Relaxed point defects in Sc4HfN5 (Immm)

Each is one defect in a periodic cell, named by the atoms that it adds and removes. Nearby atoms may have rearranged, and its site needn't be the most stable one. Unless it was free, the lattice is the bulk crystal's, which may come from another functional.

One interstitial O atom (Hf7N35OSc28), relaxed in r2SCAN with the lattice free:
71
Lattice="-3.2034 -9.03 0.002 -4.805 2.2557 8.0058 -4.805 2.2593 -8.0069" pbc="T T T"
Hf -8.007 -6.77 -8.003
Sc -6.41 -4.51 -6.371
N -6.422 -2.256 -6.44
Sc -6.401 -0.003 -6.378
Sc -8.013 -6.75 -4.794
N -7.99 -4.477 -4.822
Sc -8.014 -2.262 -4.784
Sc -4.799 -2.261 -4.784
N -4.809 -0.009 -4.799
N -6.409 2.444 -3.481
Sc -9.614 -4.511 -3.256
Sc -6.408 -0.015 -3.256
N -6.397 -6.766 -3.205
Sc -6.405 -4.505 -3.228
N -9.633 -2.266 -3.227
N -6.405 -2.261 -3.217
N -3.182 -2.286 -3.228
Sc -3.184 -0.021 -3.213
Sc -7.993 -6.772 -1.639
Sc -4.8 -6.775 -1.631
N -11.208 -4.515 -1.553
N -8.003 -4.525 -1.551
N -4.809 -4.524 -1.555
Sc -8.04 -2.262 -1.637
Sc -4.778 -2.265 -1.639
N -8.267 -0.178 -1.567
N -4.541 -0.179 -1.567
N -1.556 -0.009 -1.558
O -6.402 1.12 -1.636
Sc -8.016 2.258 -1.64
N -6.398 -6.767 -0.007
N -3.207 -6.774 -0.002
Hf -9.612 -4.527 0.027
Hf -6.406 -4.506 -0.004
Hf -3.201 -4.514 0
N -9.634 -2.265 0.023
N -6.406 -2.254 -0.003
N -3.18 -2.287 0.019
Hf -9.618 -0.019 -0.011
Hf -6.407 -0.015 -0.001
Hf -3.19 -0.021 -0.017
N -9.611 2.257 -0.006
N -6.409 2.422 0.252
N -4.812 -4.514 1.55
N -7.999 -0.005 1.549
N -4.816 -0.006 1.532
N -1.578 -0.002 1.526
Sc -8.017 -6.756 1.641
Sc -4.807 -6.762 1.617
N -11.22 -4.49 1.567
N -7.99 -4.482 1.568
Sc -8.015 -2.261 1.634
Sc -4.795 -2.261 1.637
Sc -7.995 2.271 1.646
N -6.422 -6.742 3.187
Sc -9.614 -4.506 3.249
Sc -6.41 -4.513 3.221
N -9.609 -2.257 3.209
N -6.412 -2.257 3.193
N -3.205 -2.262 3.191
Sc -6.401 -0.005 3.229
Sc -3.191 0.021 3.205
N -6.394 2.257 3.237
Sc -8.008 -6.773 4.775
N -8.011 -4.517 4.802
Sc -8.007 -2.26 4.781
Sc -4.818 -2.277 4.79
N -4.807 -0.003 4.795
Sc -6.422 -4.529 6.372
N -6.445 -2.264 6.45
Sc -6.388 -0.016 6.37
